Relaxed point defects in SrPdTeO6 (P312)

Each is one defect in a periodic cell, named by the atoms that it adds and removes. Nearby atoms may have rearranged, and its site needn't be the most stable one. Unless it was free, the lattice is the bulk crystal's, which may come from another functional.

Pt in place of one Te atom (O48Pd8PtSr8Te7, charge -2), loosely relaxed in r2SCAN:
72
Lattice="-5.1928 -8.9942 0 -10.3856 0 0 0 0 -10.8492" pbc="T T T"
Sr -15.551 -8.975 -10.779
Sr -10.423 -8.981 -10.776
Sr -12.974 -4.532 -10.778
Sr -7.792 -4.502 -10.792
O -7.123 -8.952 -9.225
O -9.368 -7.358 -9.239
O -4.278 -7.384 -9.225
O -6.877 -6.209 -9.241
O -12.038 -6.113 -9.239
O -9.731 -4.426 -9.247
O -4.517 -4.44 -9.232
O -6.761 -2.861 -9.242
O -11.983 -2.84 -9.231
O -9.479 -1.695 -9.229
O -4.261 -1.694 -9.231
O -7.06 -0.021 -9.231
Pt -12.983 -7.5 -8.14
Te -7.789 -7.488 -8.138
Pd -10.408 -6.011 -8.145
Pd -5.168 -6.013 -8.135
Te -10.386 -3.003 -8.138
Te -5.196 -3.001 -8.14
Pd -7.79 -1.479 -8.137
Pd -2.598 -1.497 -8.139
O -11.3 -7.384 -7.058
O -3.597 -2.843 -7.051
O -8.454 -8.953 -7.05
O -6.209 -7.357 -7.038
O -8.701 -6.209 -7.036
O -3.535 -6.108 -7.045
O -11.068 -4.442 -7.049
O -5.844 -4.429 -7.031
O -8.823 -2.859 -7.032
O -11.322 -1.697 -7.046
O -6.101 -1.697 -7.044
O -8.519 -0.018 -7.044
Sr -15.543 -8.986 -5.501
Sr -10.415 -8.972 -5.499
Sr -12.992 -4.532 -5.498
Sr -7.786 -4.5 -5.486
O -12.312 -8.951 -3.797
O -7.112 -8.951 -3.799
O -14.579 -7.355 -3.796
O -9.385 -7.358 -3.798
O -12.06 -6.189 -3.8
O -6.873 -6.186 -3.798
O -9.708 -4.452 -3.799
O -4.524 -4.453 -3.8
O -11.984 -2.866 -3.799
O -6.79 -2.864 -3.796
O -9.463 -1.692 -3.802
O -4.276 -1.687 -3.798
Te -12.984 -7.496 -2.715
Te -7.79 -7.502 -2.713
Pd -10.383 -5.996 -2.714
Pd -5.197 -5.997 -2.713
Te -10.389 -2.999 -2.716
Te -5.191 -2.998 -2.712
Pd -7.789 -1.503 -2.713
Pd -2.597 -1.502 -2.713
O -13.653 -8.95 -1.629
O -8.466 -8.951 -1.627
O -11.388 -7.353 -1.633
O -6.195 -7.356 -1.628
O -13.904 -6.186 -1.631
O -8.707 -6.185 -1.63
O -11.056 -4.452 -1.627
O -5.871 -4.452 -1.628
O -8.79 -2.862 -1.631
O -3.596 -2.865 -1.63
O -11.302 -1.686 -1.63
O -6.113 -1.69 -1.626

Pt in place of one Te atom (O48Pd8PtSr8Te7, atomic moments summing to 1.8 μB), relaxed in r2SCAN:
72
Lattice="-5.1928 -8.9942 0 -10.3856 0 0 0 0 -10.8492" pbc="T T T"
Sr -7.791 -4.501 -10.847
O -12.323 -8.989 -9.228
O -7.113 -8.952 -9.219
O -14.606 -7.331 -9.223
O -9.377 -7.348 -9.235
O -12.023 -6.182 -9.229
O -6.866 -6.201 -9.232
O -4.531 -4.45 -9.235
O -9.726 -4.447 -9.23
O -11.986 -2.859 -9.22
O -6.78 -2.853 -9.229
O -9.463 -1.701 -9.234
O -4.271 -1.686 -9.222
Pt -12.982 -7.5 -8.138
Te -7.789 -7.496 -8.138
Pd -10.385 -5.998 -8.139
Pd -5.196 -5.997 -8.138
Te -10.388 -2.999 -8.138
Te -5.192 -3 -8.14
Pd -7.791 -1.503 -8.138
Pd -2.597 -1.5 -8.138
O -8.465 -8.952 -7.056
O -11.359 -7.331 -7.053
O -13.94 -6.179 -7.051
O -3.593 -2.858 -7.059
O -11.308 -1.686 -7.055
O -13.642 -8.989 -7.047
O -6.202 -7.346 -7.041
O -8.712 -6.199 -7.046
O -11.05 -4.451 -7.043
O -5.852 -4.447 -7.045
O -8.802 -2.853 -7.047
O -6.117 -1.701 -7.043
Sr -5.191 -8.993 -5.426
Sr -7.788 -4.5 -5.43
Sr -2.599 -4.504 -5.427
Sr -5.197 -0.002 -5.426
O -12.317 -8.95 -3.802
O -7.121 -8.952 -3.801
O -14.577 -7.351 -3.8
O -9.384 -7.353 -3.8
O -12.058 -6.192 -3.803
O -6.865 -6.191 -3.802
O -9.717 -4.454 -3.801
O -4.527 -4.454 -3.802
O -11.981 -2.857 -3.801
O -6.788 -2.855 -3.799
O -9.462 -1.693 -3.803
O -4.269 -1.694 -3.803
Te -12.983 -7.496 -2.715
Te -7.79 -7.497 -2.714
Pd -10.385 -5.998 -2.714
Pd -5.194 -5.997 -2.713
Te -10.386 -2.999 -2.715
Te -5.193 -3 -2.714
Pd -7.79 -1.502 -2.714
Pd -2.597 -1.502 -2.714
O -13.648 -8.95 -1.625
O -8.457 -8.952 -1.627
O -11.389 -7.35 -1.628
O -6.196 -7.351 -1.628
O -13.905 -6.19 -1.627
O -8.712 -6.19 -1.628
O -11.052 -4.454 -1.626
O -5.861 -4.453 -1.626
O -8.792 -2.854 -1.628
O -3.599 -2.856 -1.628
O -11.308 -1.692 -1.627
O -6.115 -1.692 -1.627
Sr -10.389 -8.993 -0.003
Sr -12.982 -4.504 -0.001
Sr -10.383 -0.001 -0.001

Pt in place of one Te atom (O48Pd8PtSr8Te7, charge +2), relaxed in r2SCAN:
72
Lattice="-5.1928 -8.9942 0 -10.3856 0 0 0 0 -10.8492" pbc="T T T"
O -12.352 -8.987 -9.213
O -7.11 -8.956 -9.216
O -14.592 -7.309 -9.212
O -9.374 -7.332 -9.237
O -12.007 -6.216 -9.22
O -6.854 -6.197 -9.227
O -9.732 -4.456 -9.224
O -4.55 -4.451 -9.242
O -11.993 -2.862 -9.214
O -6.787 -2.84 -9.223
O -9.449 -1.719 -9.242
O -4.275 -1.677 -9.214
Pt -12.982 -7.497 -8.137
Te -7.79 -7.499 -8.139
Pd -10.38 -5.989 -8.137
Pd -5.202 -5.989 -8.14
Te -10.392 -2.997 -8.14
Te -5.188 -2.996 -8.139
Pd -7.791 -1.512 -8.138
Pd -2.598 -1.498 -8.139
O -13.606 -8.986 -7.059
O -8.47 -8.955 -7.061
O -11.371 -7.308 -7.064
O -13.956 -6.211 -7.058
O -8.726 -6.195 -7.052
O -5.845 -4.456 -7.051
O -3.585 -2.861 -7.065
O -8.794 -2.84 -7.054
O -11.304 -1.676 -7.066
O -6.207 -7.333 -7.041
O -11.028 -4.45 -7.035
O -6.129 -1.717 -7.036
Sr -5.202 -8.987 -5.388
Sr -12.979 -4.493 -5.385
Sr -7.785 -4.502 -5.4
Sr -5.191 -0.012 -5.391
O -12.328 -8.955 -3.806
O -7.133 -8.957 -3.803
O -14.575 -7.343 -3.801
O -9.383 -7.35 -3.799
O -12.051 -6.2 -3.806
O -6.858 -6.199 -3.804
O -9.723 -4.458 -3.803
O -4.533 -4.457 -3.8
O -11.977 -2.844 -3.803
O -6.784 -2.844 -3.803
O -9.459 -1.694 -3.798
O -4.254 -1.709 -3.807
Te -12.983 -7.496 -2.714
Te -7.791 -7.494 -2.714
Pd -10.386 -5.997 -2.715
Pd -5.195 -5.998 -2.713
Te -10.384 -3.002 -2.716
Te -5.196 -3.002 -2.713
Pd -7.79 -1.5 -2.714
Pd -2.596 -1.499 -2.714
O -13.637 -8.954 -1.622
O -8.447 -8.956 -1.625
O -11.391 -7.343 -1.628
O -6.196 -7.349 -1.63
O -13.914 -6.2 -1.623
O -8.72 -6.196 -1.625
O -11.047 -4.456 -1.627
O -5.855 -4.457 -1.623
O -8.796 -2.842 -1.624
O -3.602 -2.843 -1.627
O -11.324 -1.708 -1.621
O -6.119 -1.694 -1.629
Sr -10.379 -8.988 -0.039
Sr -7.793 -4.501 -0.029
Sr -2.604 -4.494 -0.044
Sr -10.388 -0.012 -0.038

Pt in place of one Te atom (O48Pd8PtSr8Te7, charge -1, atomic moments summing to 0.9 μB), loosely relaxed in r2SCAN:
72
Lattice="-5.1928 -8.9942 0 -10.3856 0 0 0 0 -10.8492" pbc="T T T"
Sr -15.563 -8.989 -10.816
Sr -10.418 -8.989 -10.804
Sr -12.978 -4.52 -10.82
Sr -7.793 -4.497 -10.821
O -12.296 -8.989 -9.233
O -7.122 -8.954 -9.224
O -9.374 -7.35 -9.234
O -4.278 -7.381 -9.214
O -12.019 -6.173 -9.242
O -6.876 -6.201 -9.236
O -9.727 -4.436 -9.235
O -4.523 -4.444 -9.235
O -11.983 -2.856 -9.222
O -6.772 -2.851 -9.237
O -9.47 -1.693 -9.23
O -4.262 -1.694 -9.228
Pt -12.991 -7.47 -8.139
Te -7.791 -7.494 -8.139
Pd -10.397 -6.004 -8.132
Pd -5.187 -5.998 -8.144
Te -10.382 -2.999 -8.138
Te -5.197 -2.997 -8.14
Pd -7.79 -1.484 -8.141
Pd -2.595 -1.501 -8.138
O -8.453 -8.954 -7.051
O -11.305 -7.388 -7.066
O -3.595 -2.855 -7.057
O -13.65 -8.983 -7.04
O -6.205 -7.349 -7.043
O -8.706 -6.202 -7.04
O -3.559 -6.148 -7.041
O -11.06 -4.447 -7.046
O -5.853 -4.434 -7.04
O -8.811 -2.851 -7.038
O -11.313 -1.692 -7.05
O -6.11 -1.693 -7.048
Sr -15.55 -8.99 -5.469
Sr -10.403 -8.984 -5.467
Sr -12.986 -4.517 -5.456
Sr -7.787 -4.497 -5.456
O -12.314 -8.951 -3.799
O -7.114 -8.952 -3.8
O -14.578 -7.353 -3.799
O -9.384 -7.356 -3.799
O -12.058 -6.19 -3.801
O -6.869 -6.189 -3.8
O -9.713 -4.453 -3.8
O -4.526 -4.454 -3.801
O -11.982 -2.862 -3.799
O -6.789 -2.86 -3.798
O -9.463 -1.692 -3.803
O -4.272 -1.691 -3.8
Te -12.983 -7.496 -2.715
Te -7.79 -7.501 -2.713
Pd -10.383 -5.998 -2.714
Pd -5.197 -5.997 -2.713
Te -10.387 -2.999 -2.716
Te -5.193 -2.999 -2.713
Pd -7.79 -1.503 -2.714
Pd -2.597 -1.502 -2.714
O -13.651 -8.95 -1.629
O -8.464 -8.953 -1.626
O -11.388 -7.351 -1.63
O -6.196 -7.354 -1.627
O -13.905 -6.189 -1.628
O -8.709 -6.187 -1.627
O -11.054 -4.453 -1.627
O -5.866 -4.453 -1.626
O -8.791 -2.858 -1.63
O -3.597 -2.862 -1.629
O -11.306 -1.691 -1.628
O -6.115 -1.691 -1.626

Pt in place of one Te atom (O48Pd8PtSr8Te7, charge +1, atomic moments summing to 2.7 μB), loosely relaxed in r2SCAN:
72
Lattice="-5.1928 -8.9942 0 -10.3856 0 0 0 0 -10.8492" pbc="T T T"
O -12.304 -8.974 -9.21
O -7.112 -8.955 -9.221
O -14.603 -7.351 -9.207
O -9.38 -7.346 -9.235
O -12.045 -6.168 -9.21
O -6.858 -6.197 -9.224
O -9.727 -4.456 -9.226
O -4.536 -4.452 -9.234
O -11.988 -2.861 -9.219
O -6.788 -2.847 -9.22
O -9.457 -1.704 -9.236
O -4.272 -1.686 -9.22
Pt -12.983 -7.499 -8.138
Te -7.79 -7.504 -8.139
Pd -10.382 -5.995 -8.142
Pd -5.199 -5.994 -8.137
Te -10.39 -2.997 -8.139
Te -5.189 -2.997 -8.138
Pd -7.791 -1.506 -8.137
Pd -2.596 -1.501 -8.138
O -13.663 -8.975 -7.066
O -8.466 -8.954 -7.056
O -11.364 -7.349 -7.069
O -13.919 -6.166 -7.069
O -8.722 -6.194 -7.056
O -5.851 -4.456 -7.05
O -3.591 -2.859 -7.058
O -8.793 -2.847 -7.055
O -11.306 -1.684 -7.058
O -6.202 -7.344 -7.043
O -11.042 -4.452 -7.043
O -6.12 -1.702 -7.042
Sr -7.79 -4.501 -5.405
Sr -2.59 -4.473 -5.388
Sr -5.172 -0.023 -5.387
Sr -0.032 -0.009 -5.385
O -12.318 -8.952 -3.805
O -7.132 -8.95 -3.801
O -14.576 -7.351 -3.802
O -9.383 -7.348 -3.8
O -12.057 -6.194 -3.805
O -6.861 -6.193 -3.803
O -9.722 -4.457 -3.802
O -4.531 -4.455 -3.803
O -6.789 -2.851 -3.802
O -11.975 -2.848 -3.8
O -9.458 -1.697 -3.803
O -4.265 -1.702 -3.802
Te -12.982 -7.497 -2.714
Te -7.79 -7.493 -2.713
Pd -10.386 -5.999 -2.713
Pd -5.193 -5.998 -2.714
Te -10.383 -3.002 -2.714
Te -5.197 -3.002 -2.715
Pd -7.79 -1.501 -2.714
Pd -2.597 -1.501 -2.714
O -13.646 -8.951 -1.623
O -8.447 -8.951 -1.625
O -11.389 -7.35 -1.626
O -6.197 -7.347 -1.627
O -13.906 -6.192 -1.625
O -8.717 -6.191 -1.625
O -11.048 -4.455 -1.625
O -5.857 -4.457 -1.625
O -8.791 -2.85 -1.627
O -3.605 -2.847 -1.628
O -11.313 -1.701 -1.627
O -6.12 -1.696 -1.626
Sr -7.789 -4.5 -0.023
Sr -2.606 -4.471 -0.041
Sr -5.164 -0.01 -0.042
Sr -0.021 -0.022 -0.04
